Relaxed structures: SnSb2Te4 on MoTe2

In the stack, the two sheets are strained by up to about 3% to share a cell.

The stack (Mo13Sb18Sn9Te62), relaxed in r2SCAN+rVV10:
102
Lattice="12.8679 0 0 -6.434 11.1439 0 0 0 32.4111" pbc="T T F"
Te 7.425 0.281 7.01
Te 3.956 1.141 7.007
Te 0.491 2 7.013
Te 9.9 2.854 7.01
Te 6.435 3.712 7
Te 2.965 4.574 7.004
Te -0.497 5.429 7.012
Te 8.912 6.287 7.009
Te 5.446 7.148 7.005
Te 1.98 8.002 7.011
Te -1.485 8.858 7.013
Te -4.949 9.718 7.013
Te 4.456 10.573 7.014
Mo 0.001 0.001 8.804
Mo 9.402 0.853 8.8
Mo 5.935 1.71 8.786
Mo 2.471 2.576 8.792
Mo -0.992 3.43 8.801
Mo 8.415 4.282 8.788
Mo 4.95 5.146 8.779
Mo 1.483 6.004 8.795
Mo -1.978 6.858 8.8
Mo 7.43 7.715 8.793
Mo 3.962 8.573 8.797
Mo 0.494 9.428 8.8
Mo -2.97 10.287 8.799
Te 7.415 0.287 10.583
Te 3.954 1.153 10.577
Te 0.495 2.006 10.591
Te 9.891 2.852 10.586
Te 6.428 3.712 10.558
Te 2.977 4.581 10.569
Te -0.494 5.43 10.59
Te 8.908 6.276 10.58
Te 5.454 7.138 10.572
Te 1.987 8.001 10.587
Te -1.487 8.859 10.592
Te -4.947 9.714 10.591
Te 4.456 10.57 10.594
Te 0.307 0.168 14.323
Te 4.608 0.161 14.332
Te 8.899 0.17 14.327
Te -1.831 3.887 14.327
Te 2.445 3.871 14.339
Te 6.751 3.889 14.349
Te -3.98 7.612 14.33
Te 0.305 7.597 14.325
Te 4.586 7.606 14.336
Sb 0.313 2.645 16.003
Sb 4.596 2.643 16.011
Sb 8.894 2.647 16.006
Sb -1.829 6.361 16
Sb 2.453 6.368 16.005
Sb 6.746 6.362 16.01
Sb -3.983 10.069 16.001
Sb 0.306 10.077 16
Sb 4.596 10.08 16.002
Te 2.455 1.411 17.994
Te 6.744 1.407 17.991
Te 11.032 1.407 17.999
Te 0.307 5.123 17.992
Te 4.6 5.123 17.989
Te 8.887 5.123 17.991
Te -1.834 8.839 17.991
Te 2.456 8.834 17.993
Te 6.747 8.839 17.995
Sn 0.31 0.17 19.88
Sn 4.6 0.171 19.883
Sn 8.891 0.171 19.882
Sn -1.833 3.883 19.883
Sn 2.455 3.882 19.883
Sn 6.744 3.884 19.885
Sn -3.981 7.601 19.883
Sn 0.311 7.6 19.882
Sn 4.599 7.599 19.881
Te 0.31 2.647 21.767
Te 4.599 2.647 21.766
Te 8.888 2.646 21.767
Te -1.835 6.361 21.769
Te 2.455 6.361 21.767
Te 6.745 6.361 21.767
Te -3.979 10.076 21.768
Te 0.309 10.075 21.767
Te 4.6 10.075 21.767
Sb 2.454 1.408 23.762
Sb 6.745 1.408 23.762
Sb 11.033 1.408 23.762
Sb 0.309 5.123 23.761
Sb 4.599 5.123 23.761
Sb 8.888 5.123 23.761
Sb -1.834 8.838 23.761
Sb 2.454 8.837 23.761
Sb 6.744 8.838 23.761
Te 0.309 0.17 25.426
Te 4.599 0.17 25.426
Te 8.889 0.17 25.426
Te -1.835 3.884 25.426
Te 2.455 3.884 25.425
Te 6.743 3.884 25.425
Te -3.979 7.599 25.426
Te 0.31 7.599 25.426
Te 4.599 7.6 25.426
